Relaxed structures from a DFT study of Nb on Ru's site at the basal ⟨a⟩ edge dislocation in Ru (P63/mmc)

They can include metastable forms and reference structures, such as a clean host or a free molecule. Learned potentials proposed many of the starting structures, and made any amorphous part.

The defect in the dipole's cell (NbRu743), relaxed in PBEsol with the first 502 atoms held:
744
Lattice="41.8698 0 0 0.0729 25.5336 2.3305 0 0 9.3219" pbc="T T T"
Ru 9.901 5.577 0.554
Ru 4.471 1.298 0.74
Ru 15.733 1.311 0.733
Ru 7.262 1.406 0.698
Ru 10.095 1.443 0.69
Ru 12.938 1.419 0.696
Ru 4.173 5.471 0.749
Ru 16.022 5.474 0.738
Ru 7.103 5.578 0.681
Ru 13.245 5.621 0.669
Ru 35.215 0.752 0.82
Ru 37.989 0.869 0.803
Ru 40.768 1.008 0.784
Ru 1.676 1.15 0.764
Ru 18.534 1.159 0.763
Ru 29.698 4.915 0.788
Ru 32.416 4.92 0.789
Ru 26.981 4.971 0.786
Ru 35.134 4.976 0.785
Ru 24.264 5.072 0.781
Ru 37.849 5.077 0.781
Ru 21.541 5.201 0.775
Ru 40.57 5.202 0.775
Ru 1.43 5.335 0.768
Ru 18.815 5.339 0.767
Ru 8.628 3.496 1.405
Ru 11.547 3.532 1.365
Ru 0.19 3.17 1.537
Ru 20.036 3.173 1.536
Ru 2.963 3.311 1.514
Ru 17.249 3.324 1.504
Ru 5.788 3.47 1.456
Ru 14.428 3.473 1.461
Ru 31.063 7.032 1.546
Ru 25.691 7.139 1.548
Ru 28.376 7.061 1.546
Ru 33.751 7.065 1.547
Ru 36.436 7.144 1.549
Ru 36.339 11.405 1.531
Ru 38.963 11.541 1.546
Ru 38.817 15.85 1.534
Ru 31.051 2.791 1.58
Ru 33.801 2.825 1.576
Ru 25.554 2.906 1.566
Ru 36.548 2.911 1.566
Ru 22.799 3.031 1.552
Ru 39.3 3.033 1.553
Ru 23.013 7.254 1.551
Ru 39.115 7.257 1.551
Ru 20.35 7.39 1.56
Ru 41.782 7.389 1.557
Ru 2.553 7.53 1.575
Ru 17.712 7.539 1.58
Ru 5.15 7.698 1.622
Ru 15.136 7.723 1.636
Ru 41.578 11.687 1.561
Ru 2.316 11.837 1.58
Ru 17.971 11.848 1.583
Ru 4.92 11.984 1.602
Ru 15.368 11.998 1.605
Ru 7.533 12.089 1.621
Ru 10.146 12.115 1.636
Ru 12.755 12.094 1.623
Ru 41.43 16 1.55
Ru 2.19 16.139 1.56
Ru 4.835 16.262 1.568
Ru 7.493 16.35 1.574
Ru 15.468 16.273 1.569
Ru 10.153 16.38 1.577
Ru 12.812 16.356 1.575
Ru 7.663 7.888 1.708
Ru 12.62 7.874 1.74
Ru 10.159 7.818 1.769
Ru 11.422 5.6 2.842
Ru 8.68 5.588 2.918
Ru 8.665 1.425 3.028
Ru 11.523 1.447 3.008
Ru 14.332 1.374 3.049
Ru 5.598 5.536 3.048
Ru 36.601 0.806 3.144
Ru 39.378 0.937 3.123
Ru 0.287 1.079 3.105
Ru 19.927 1.083 3.104
Ru 3.072 1.224 3.084
Ru 17.135 1.235 3.081
Ru 5.876 1.366 3.051
Ru 28.34 4.937 3.118
Ru 31.057 4.91 3.119
Ru 33.775 4.941 3.117
Ru 25.622 5.018 3.114
Ru 36.492 5.023 3.114
Ru 22.904 5.135 3.109
Ru 39.209 5.138 3.109
Ru 0.062 5.268 3.103
Ru 20.179 5.269 3.102
Ru 2.804 5.402 3.094
Ru 17.424 5.408 3.087
Ru 14.637 5.551 3.055
Ru 33.728 9.185 3.083
Ru 36.386 9.271 3.089
Ru 39.031 9.393 3.096
Ru 20.483 9.535 3.108
Ru 41.662 9.532 3.106
Ru 2.405 9.682 3.123
Ru 17.877 9.694 3.126
Ru 38.906 13.695 3.076
Ru 41.514 13.845 3.095
Ru 2.259 13.991 3.11
Ru 4.883 14.128 3.126
Ru 15.413 14.139 3.127
Ru 7.516 14.218 3.138
Ru 12.781 14.225 3.141
Ru 10.149 14.255 3.145
Ru 38.666 18.003 3.083
Ru 41.309 18.143 3.099
Ru 2.106 18.274 3.105
Ru 4.784 18.389 3.108
Ru 15.529 18.399 3.109
Ru 7.47 18.469 3.11
Ru 10.157 18.503 3.111
Ru 12.845 18.476 3.11
Ru 38.25 22.219 3.148
Ru 41.029 22.362 3.119
Ru 1.918 22.499 3.104
Ru 4.67 22.621 3.091
Ru 15.664 22.633 3.09
Ru 7.418 22.709 3.08
Ru 10.166 22.745 3.076
Ru 12.916 22.717 3.08
Ru 33.83 0.711 3.159
Ru 4.992 9.849 3.151
Ru 15.295 9.866 3.158
Ru 7.577 9.971 3.202
Ru 10.145 9.992 3.228
Ru 12.716 9.982 3.209
Ru 10.095 3.496 3.707
Ru 12.965 3.523 3.729
Ru 4.374 3.387 3.818
Ru 15.847 3.402 3.819
Ru 7.219 3.535 3.766
Ru 6.004 24.78 3.836
Ru 14.339 24.794 3.835
Ru 8.776 24.852 3.818
Ru 11.563 24.857 3.816
Ru 29.679 2.797 3.911
Ru 32.426 2.8 3.909
Ru 35.174 2.863 3.902
Ru 24.178 2.965 3.89
Ru 37.924 2.969 3.89
Ru 21.42 3.101 3.875
Ru 40.679 3.101 3.876
Ru 1.574 3.241 3.858
Ru 18.645 3.248 3.851
Ru 29.719 7.038 3.877
Ru 32.407 7.041 3.877
Ru 27.032 7.095 3.877
Ru 35.094 7.098 3.878
Ru 24.351 7.192 3.88
Ru 37.776 7.198 3.88
Ru 21.679 7.32 3.885
Ru 40.451 7.322 3.884
Ru 1.236 7.458 3.894
Ru 19.028 7.463 3.896
Ru 3.858 7.61 3.922
Ru 16.419 7.627 3.931
Ru 37.652 11.47 3.869
Ru 40.271 11.614 3.884
Ru 1.012 11.762 3.901
Ru 3.618 11.914 3.922
Ru 16.671 11.926 3.925
Ru 6.225 12.043 3.942
Ru 14.065 12.057 3.946
Ru 40.121 15.926 3.873
Ru 0.873 16.07 3.886
Ru 3.511 16.205 3.895
Ru 16.792 16.215 3.895
Ru 6.163 16.311 3.901
Ru 14.141 16.321 3.902
Ru 8.823 16.374 3.906
Ru 11.482 16.376 3.906
Ru 39.795 20.197 3.889
Ru 0.649 20.329 3.881
Ru 3.369 20.455 3.876
Ru 16.955 20.466 3.876
Ru 6.086 20.557 3.871
Ru 8.803 20.618 3.868
Ru 11.521 20.618 3.868
Ru 14.239 20.567 3.871
Ru 36.747 24.236 3.919
Ru 39.541 24.381 3.892
Ru 0.451 24.524 3.873
Ru 3.228 24.663 3.855
Ru 17.116 24.674 3.852
Ru 6.408 7.809 3.983
Ru 13.884 7.835 4.021
Ru 8.841 12.116 3.961
Ru 11.449 12.112 3.962
Ru 8.9 7.882 4.086
Ru 11.399 7.853 4.086
Ru 10.269 5.571 5.209
Ru 13.051 5.58 5.301
Ru 40.768 1.008 5.445
Ru 1.677 1.151 5.426
Ru 18.533 1.158 5.423
Ru 4.471 1.296 5.399
Ru 15.732 1.314 5.398
Ru 7.263 1.408 5.362
Ru 10.099 1.441 5.35
Ru 12.938 1.415 5.354
Ru 29.699 4.918 5.45
Ru 32.417 4.917 5.449
Ru 26.981 4.971 5.446
Ru 35.133 4.976 5.447
Ru 24.264 5.072 5.442
Ru 37.85 5.078 5.442
Ru 21.542 5.2 5.436
Ru 40.57 5.203 5.437
Ru 1.424 5.335 5.429
Ru 18.805 5.34 5.428
Ru 4.2 5.466 5.408
Ru 16.055 5.485 5.403
Ru 6.974 5.611 5.356
Ru 35.058 9.222 5.416
Ru 37.711 9.328 5.423
Ru 40.349 9.462 5.431
Ru 1.101 9.605 5.444
Ru 19.177 9.613 5.447
Ru 37.604 13.618 5.395
Ru 40.21 13.77 5.416
Ru 0.951 13.918 5.433
Ru 3.57 14.062 5.449
Ru 39.986 18.074 5.423
Ru 0.77 18.21 5.434
Ru 3.444 18.335 5.437
Ru 6.126 18.435 5.439
Ru 14.188 18.442 5.44
Ru 8.813 18.493 5.441
Ru 11.502 18.498 5.441
Ru 0.54 22.431 5.442
Ru 3.295 22.563 5.428
Ru 17.041 22.574 5.428
Ru 6.044 22.671 5.416
Ru 8.793 22.734 5.408
Ru 11.54 22.739 5.406
Ru 14.29 22.681 5.415
Ru 35.215 0.753 5.481
Ru 37.99 0.869 5.463
Ru 3.703 9.761 5.466
Ru 16.585 9.782 5.469
Ru 6.28 9.925 5.505
Ru 14.003 9.938 5.516
Ru 16.725 14.076 5.45
Ru 6.198 14.183 5.463
Ru 8.833 14.246 5.474
Ru 14.098 14.19 5.466
Ru 11.465 14.251 5.474
Ru 39.644 22.291 5.46
Ru 8.864 9.995 5.552
Ru 11.425 9.997 5.553
Ru 8.654 3.524 6.037
Ru 5.778 3.46 6.131
Ru 11.563 3.492 6.06
Ru 14.411 3.491 6.104
Ru 10.173 24.868 6.145
Ru 31.052 2.791 6.241
Ru 33.8 2.825 6.238
Ru 25.555 2.905 6.227
Ru 36.549 2.911 6.227
Ru 22.8 3.03 6.213
Ru 39.301 3.033 6.214
Ru 0.189 3.17 6.199
Ru 20.034 3.174 6.195
Ru 2.968 3.313 6.171
Ru 17.253 3.323 6.17
Ru 31.063 7.032 6.207
Ru 25.691 7.139 6.209
Ru 28.375 7.061 6.207
Ru 33.75 7.065 6.208
Ru 36.436 7.144 6.209
Ru 23.013 7.254 6.212
Ru 39.115 7.258 6.212
Ru 20.35 7.39 6.219
Ru 41.782 7.389 6.219
Ru 2.556 7.528 6.234
Ru 17.717 7.541 6.242
Ru 36.338 11.404 6.192
Ru 38.963 11.541 6.207
Ru 41.578 11.687 6.222
Ru 2.316 11.837 6.241
Ru 17.971 11.849 6.244
Ru 38.818 15.85 6.194
Ru 41.43 15.999 6.211
Ru 2.19 16.139 6.221
Ru 4.835 16.262 6.229
Ru 7.493 16.349 6.235
Ru 15.468 16.273 6.23
Ru 10.152 16.38 6.238
Ru 12.812 16.356 6.235
Ru 38.414 20.13 6.224
Ru 41.158 20.264 6.215
Ru 2.01 20.394 6.209
Ru 4.727 20.509 6.204
Ru 15.597 20.52 6.204
Ru 7.445 20.594 6.2
Ru 10.162 20.626 6.198
Ru 12.879 20.6 6.2
Ru 38.146 24.308 6.234
Ru 40.931 24.453 6.213
Ru 1.84 24.595 6.194
Ru 18.507 24.604 6.193
Ru 4.617 24.726 6.174
Ru 15.727 24.736 6.174
Ru 7.388 24.823 6.159
Ru 12.949 24.831 6.153
Ru 5.148 7.696 6.282
Ru 15.139 7.734 6.302
Ru 4.92 11.984 6.263
Ru 15.369 11.998 6.266
Ru 7.533 12.088 6.28
Ru 10.145 12.115 6.297
Ru 12.755 12.094 6.286
Ru 10.139 7.82 6.431
Ru 7.669 7.877 6.381
Ru 12.633 7.89 6.387
Ru 8.727 5.606 7.514
Ru 11.46 5.591 7.553
Ru 3.073 1.223 7.745
Ru 17.135 1.237 7.741
Ru 5.872 1.363 7.715
Ru 8.673 1.441 7.674
Ru 11.529 1.432 7.689
Ru 14.325 1.382 7.705
Ru 5.578 5.539 7.727
Ru 14.614 5.551 7.693
Ru 33.728 9.184 7.744
Ru 38.906 13.695 7.737
Ru 38.669 18.001 7.742
Ru 7.418 22.709 7.742
Ru 10.167 22.744 7.737
Ru 12.915 22.716 7.74
Ru 33.826 0.711 7.824
Ru 36.601 0.808 7.803
Ru 39.378 0.937 7.785
Ru 0.286 1.079 7.766
Ru 19.926 1.083 7.765
Ru 28.34 4.937 7.779
Ru 31.057 4.91 7.78
Ru 33.775 4.941 7.779
Ru 25.622 5.018 7.775
Ru 36.492 5.023 7.775
Ru 22.904 5.135 7.77
Ru 39.209 5.138 7.77
Ru 0.06 5.268 7.764
Ru 20.178 5.269 7.763
Ru 2.807 5.401 7.752
Ru 17.427 5.41 7.752
Ru 36.386 9.271 7.75
Ru 39.031 9.393 7.757
Ru 20.483 9.535 7.768
Ru 41.662 9.532 7.768
Ru 2.405 9.682 7.783
Ru 17.878 9.694 7.788
Ru 4.992 9.846 7.812
Ru 15.296 9.871 7.82
Ru 41.515 13.844 7.756
Ru 2.259 13.991 7.771
Ru 4.883 14.127 7.786
Ru 15.413 14.14 7.789
Ru 7.516 14.219 7.8
Ru 12.781 14.225 7.801
Ru 10.149 14.255 7.806
Ru 41.309 18.143 7.761
Ru 2.105 18.275 7.767
Ru 4.785 18.389 7.769
Ru 15.53 18.399 7.77
Ru 7.469 18.47 7.771
Ru 10.158 18.503 7.772
Ru 12.845 18.476 7.771
Ru 38.255 22.221 7.804
Ru 41.028 22.362 7.781
Ru 1.919 22.499 7.765
Ru 4.671 22.622 7.751
Ru 15.664 22.633 7.752
Ru 7.572 9.978 7.861
Ru 10.147 9.992 7.889
Ru 12.711 9.979 7.872
Ru 7.233 3.523 8.403
Ru 10.09 3.501 8.373
Ru 12.978 3.547 8.415
Ru 21.419 3.101 8.536
Ru 40.678 3.101 8.538
Ru 1.576 3.241 8.517
Ru 18.647 3.249 8.515
Ru 4.365 3.387 8.488
Ru 15.836 3.402 8.469
Ru 29.719 7.039 8.538
Ru 32.407 7.04 8.538
Ru 27.032 7.094 8.539
Ru 35.094 7.1 8.539
Ru 24.351 7.193 8.541
Ru 37.776 7.197 8.541
Ru 21.679 7.32 8.545
Ru 40.451 7.322 8.545
Ru 37.652 11.469 8.53
Ru 40.271 11.614 8.545
Ru 40.12 15.926 8.534
Ru 0.873 16.071 8.547
Ru 39.789 20.197 8.549
Ru 0.649 20.33 8.542
Ru 3.37 20.455 8.537
Ru 16.956 20.466 8.537
Ru 6.086 20.557 8.532
Ru 8.803 20.615 8.529
Ru 11.521 20.622 8.529
Ru 14.238 20.566 8.532
Ru 0.45 24.524 8.534
Ru 3.229 24.663 8.515
Ru 17.116 24.675 8.513
Ru 6.003 24.781 8.498
Ru 8.778 24.85 8.479
Ru 14.338 24.793 8.495
Ru 11.565 24.858 8.479
Ru 29.678 2.797 8.571
Ru 32.425 2.8 8.572
Ru 35.175 2.863 8.563
Ru 24.178 2.964 8.551
Ru 37.923 2.969 8.551
Ru 1.237 7.458 8.554
Ru 19.03 7.463 8.559
Ru 3.858 7.607 8.583
Ru 16.42 7.631 8.595
Ru 1.012 11.762 8.562
Ru 3.618 11.912 8.583
Ru 16.671 11.928 8.587
Ru 6.224 12.047 8.604
Ru 8.841 12.112 8.62
Ru 11.449 12.118 8.625
Ru 14.064 12.053 8.607
Ru 3.511 16.204 8.556
Ru 16.792 16.216 8.557
Ru 6.163 16.312 8.562
Ru 14.141 16.32 8.564
Ru 8.823 16.373 8.567
Ru 11.483 16.377 8.567
Ru 36.747 24.234 8.578
Ru 39.541 24.382 8.554
Ru 6.411 7.811 8.66
Ru 13.888 7.837 8.66
Ru 8.905 7.877 8.739
Ru 11.405 7.865 8.753
Ru 35.058 9.221 10.077
Ru 37.71 9.328 10.084
Ru 40.349 9.461 10.092
Ru 1.102 9.605 10.105
Ru 19.177 9.613 10.107
Ru 3.701 9.763 10.126
Ru 16.581 9.779 10.133
Ru 37.604 13.62 10.057
Ru 40.21 13.77 10.077
Ru 0.951 13.918 10.094
Ru 3.57 14.063 10.11
Ru 16.725 14.075 10.112
Ru 6.198 14.181 10.124
Ru 8.833 14.248 10.134
Ru 11.465 14.249 10.136
Ru 14.098 14.192 10.126
Ru 39.985 18.074 10.086
Ru 0.77 18.21 10.094
Ru 3.444 18.335 10.098
Ru 6.126 18.434 10.101
Ru 14.188 18.444 10.101
Ru 8.813 18.495 10.102
Ru 11.502 18.497 10.102
Ru 39.642 22.291 10.123
Ru 0.54 22.431 10.102
Ru 3.295 22.563 10.089
Ru 17.041 22.575 10.089
Ru 6.044 22.671 10.077
Ru 8.793 22.735 10.068
Ru 11.541 22.739 10.069
Ru 14.289 22.68 10.076
Ru 6.283 9.923 10.167
Ru 14.004 9.938 10.177
Ru 8.863 10.001 10.21
Ru 11.424 9.991 10.218
Ru 4.617 24.724 10.837
Ru 15.725 24.739 10.833
Ru 7.392 24.823 10.816
Ru 12.953 24.833 10.817
Ru 10.167 24.869 10.807
Ru 38.411 20.131 10.888
Ru 41.159 20.264 10.876
Ru 2.01 20.394 10.87
Ru 4.728 20.509 10.865
Ru 15.597 20.52 10.865
Ru 7.445 20.593 10.861
Ru 10.162 20.626 10.859
Ru 12.88 20.6 10.861
Ru 38.145 24.309 10.896
Ru 40.932 24.453 10.874
Ru 1.84 24.595 10.855
Ru 18.506 24.604 10.854
Ru 29.653 0.681 0.84
Ru 32.441 0.684 0.839
Ru 26.879 0.751 0.824
Ru 24.099 0.869 0.805
Ru 21.318 1.01 0.784
Ru 31.08 15.54 1.424
Ru 28.441 11.306 1.516
Ru 31.075 11.278 1.51
Ru 33.707 11.314 1.517
Ru 25.809 11.397 1.528
Ru 23.186 11.533 1.546
Ru 28.519 15.529 1.454
Ru 33.656 15.554 1.454
Ru 25.927 15.661 1.504
Ru 36.233 15.683 1.503
Ru 23.342 15.838 1.533
Ru 28.304 2.823 1.577
Ru 20.575 11.69 1.563
Ru 20.736 16.003 1.552
Ru 18.112 16.15 1.561
Ru 32.43 19.923 1.82
Ru 31.086 17.714 2.877
Ru 33.559 17.655 2.931
Ru 28.466 13.429 3.036
Ru 31.079 13.415 3.019
Ru 33.69 13.445 3.036
Ru 28.589 17.631 2.967
Ru 36.076 17.833 3.031
Ru 25.489 0.806 3.144
Ru 22.709 0.938 3.125
Ru 28.409 9.178 3.082
Ru 31.07 9.154 3.079
Ru 25.753 9.261 3.088
Ru 23.109 9.387 3.096
Ru 25.855 13.524 3.058
Ru 36.303 13.547 3.054
Ru 23.251 13.687 3.075
Ru 20.646 13.847 3.095
Ru 18.035 14.001 3.112
Ru 26.06 17.798 3.072
Ru 23.5 17.995 3.081
Ru 20.867 18.148 3.102
Ru 18.207 18.285 3.107
Ru 23.957 22.223 3.149
Ru 21.184 22.366 3.124
Ru 18.417 22.508 3.105
Ru 28.268 0.711 3.166
Ru 31.047 0.67 3.171
Ru 26.814 22.078 3.228
Ru 35.433 22.07 3.189
Ru 29.644 22.044 3.26
Ru 32.565 22.009 3.281
Ru 29.759 11.281 3.844
Ru 32.39 11.287 3.843
Ru 29.803 15.525 3.766
Ru 32.36 15.539 3.761
Ru 27.22 15.603 3.796
Ru 34.944 15.605 3.81
Ru 24.637 15.753 3.85
Ru 26.928 2.861 3.902
Ru 35.024 11.349 3.854
Ru 27.123 11.351 3.85
Ru 24.494 11.459 3.869
Ru 21.88 11.612 3.885
Ru 19.273 11.769 3.904
Ru 37.521 15.769 3.851
Ru 22.045 15.924 3.875
Ru 19.426 16.077 3.888
Ru 25.169 20.07 3.919
Ru 37.017 20.066 3.911
Ru 22.412 20.201 3.894
Ru 19.677 20.339 3.884
Ru 25.477 24.232 3.922
Ru 22.681 24.383 3.897
Ru 19.898 24.53 3.873
Ru 34.234 19.92 3.964
Ru 28.14 19.96 4.011
Ru 28.281 24.132 3.967
Ru 31.118 24.096 3.967
Ru 33.954 24.125 3.958
Ru 30.942 19.969 4.093
Ru 29.842 17.673 5.23
Ru 32.342 17.656 5.224
Ru 27.345 17.703 5.297
Ru 34.825 17.716 5.33
Ru 21.317 1.01 5.446
Ru 27.08 9.215 5.415
Ru 29.739 9.159 5.411
Ru 32.399 9.159 5.411
Ru 24.429 9.323 5.422
Ru 21.794 9.46 5.431
Ru 29.776 13.419 5.355
Ru 32.383 13.417 5.354
Ru 27.158 13.479 5.371
Ru 34.999 13.488 5.375
Ru 24.549 13.611 5.395
Ru 21.949 13.769 5.416
Ru 19.341 13.925 5.435
Ru 24.801 17.917 5.385
Ru 37.368 17.921 5.393
Ru 22.189 18.077 5.426
Ru 19.54 18.218 5.435
Ru 16.869 18.346 5.439
Ru 19.797 22.438 5.444
Ru 26.878 0.748 5.482
Ru 29.656 0.683 5.501
Ru 32.444 0.684 5.499
Ru 24.1 0.869 5.465
Ru 25.364 22.145 5.502
Ru 36.842 22.144 5.501
Ru 22.571 22.291 5.469
Ru 28.247 22.02 5.59
Ru 31.115 22.041 5.604
Ru 33.99 21.995 5.556
Ru 28.511 15.545 6.106
Ru 31.085 15.541 6.089
Ru 33.65 15.561 6.111
Ru 28.303 2.822 6.237
Ru 28.442 11.308 6.174
Ru 31.075 11.279 6.172
Ru 33.707 11.315 6.179
Ru 25.808 11.394 6.189
Ru 23.187 11.536 6.206
Ru 20.576 11.691 6.224
Ru 25.928 15.661 6.159
Ru 36.234 15.68 6.165
Ru 23.344 15.845 6.196
Ru 20.738 16.004 6.212
Ru 18.111 16.149 6.223
Ru 23.792 20.131 6.239
Ru 21.038 20.27 6.218
Ru 18.315 20.404 6.21
Ru 24.079 24.308 6.24
Ru 21.289 24.456 6.215
Ru 26.572 19.992 6.265
Ru 35.617 19.996 6.271
Ru 29.696 24.097 6.305
Ru 32.548 24.109 6.29
Ru 26.881 24.169 6.268
Ru 35.34 24.165 6.268
Ru 32.496 19.943 6.415
Ru 29.775 19.933 6.481
Ru 28.624 17.662 7.525
Ru 31.081 17.725 7.54
Ru 33.569 17.644 7.599
Ru 28.41 9.178 7.743
Ru 31.068 9.156 7.74
Ru 25.752 9.263 7.749
Ru 28.473 13.426 7.694
Ru 31.077 13.424 7.681
Ru 33.69 13.445 7.695
Ru 25.854 13.535 7.715
Ru 36.303 13.546 7.715
Ru 23.253 13.693 7.736
Ru 26.081 17.801 7.665
Ru 36.078 17.83 7.691
Ru 23.509 18.001 7.745
Ru 28.264 0.707 7.822
Ru 31.051 0.671 7.835
Ru 25.49 0.804 7.808
Ru 22.708 0.938 7.786
Ru 23.109 9.388 7.757
Ru 20.647 13.848 7.757
Ru 18.035 14.001 7.773
Ru 20.87 18.149 7.76
Ru 18.207 18.284 7.769
Ru 23.972 22.217 7.818
Ru 21.18 22.366 7.784
Ru 18.419 22.508 7.766
Ru 29.7 22.029 7.947
Ru 32.578 22.039 7.917
Ru 26.763 22.08 7.852
Ru 35.428 22.061 7.862
Ru 32.362 15.534 8.429
Ru 29.792 15.552 8.42
Ru 27.123 11.347 8.513
Ru 29.758 11.291 8.501
Ru 32.389 11.287 8.504
Ru 35.023 11.351 8.515
Ru 24.497 11.468 8.528
Ru 21.88 11.613 8.545
Ru 27.221 15.597 8.465
Ru 34.942 15.606 8.469
Ru 24.648 15.764 8.513
Ru 37.523 15.767 8.513
Ru 22.046 15.925 8.534
Ru 19.429 16.077 8.549
Ru 19.678 20.338 8.545
Ru 19.897 24.53 8.535
Ru 26.929 2.859 8.563
Ru 19.273 11.769 8.564
Ru 28.065 19.997 8.581
Ru 34.114 19.951 8.635
Ru 25.21 20.061 8.588
Ru 37.041 20.061 8.57
Ru 22.41 20.2 8.555
Ru 28.279 24.126 8.618
Ru 31.128 24.102 8.633
Ru 33.954 24.126 8.622
Ru 25.478 24.241 8.585
Ru 22.681 24.381 8.555
Ru 31.268 19.966 8.763
Ru 29.861 17.666 9.86
Ru 32.344 17.663 9.902
Ru 29.778 13.406 10.009
Ru 32.385 13.421 10.017
Ru 27.159 13.497 10.034
Ru 35 13.485 10.035
Ru 34.819 17.716 9.974
Nb 27.37 17.851 9.97
Ru 27.08 9.228 10.075
Ru 29.739 9.158 10.07
Ru 32.399 9.161 10.072
Ru 24.429 9.321 10.081
Ru 21.793 9.46 10.093
Ru 24.551 13.604 10.053
Ru 21.947 13.768 10.076
Ru 19.341 13.926 10.096
Ru 24.791 17.9 10.054
Ru 37.371 17.923 10.055
Ru 22.189 18.077 10.084
Ru 19.545 18.218 10.097
Ru 16.868 18.346 10.1
Ru 22.567 22.293 10.126
Ru 19.798 22.438 10.106
Ru 28.232 22.011 10.224
Ru 33.975 22.003 10.238
Ru 36.849 22.144 10.154
Ru 25.362 22.156 10.159
Ru 31.111 22.037 10.275
Ru 35.637 19.991 10.914
Ru 23.79 20.134 10.892
Ru 21.038 20.269 10.88
Ru 18.315 20.404 10.871
Ru 26.886 24.166 10.934
Ru 35.342 24.167 10.926
Ru 24.074 24.31 10.901
Ru 21.29 24.457 10.875
Ru 26.576 20.048 10.984
Ru 29.684 24.109 10.953
Ru 32.542 24.092 10.967
Ru 29.688 19.94 11.087
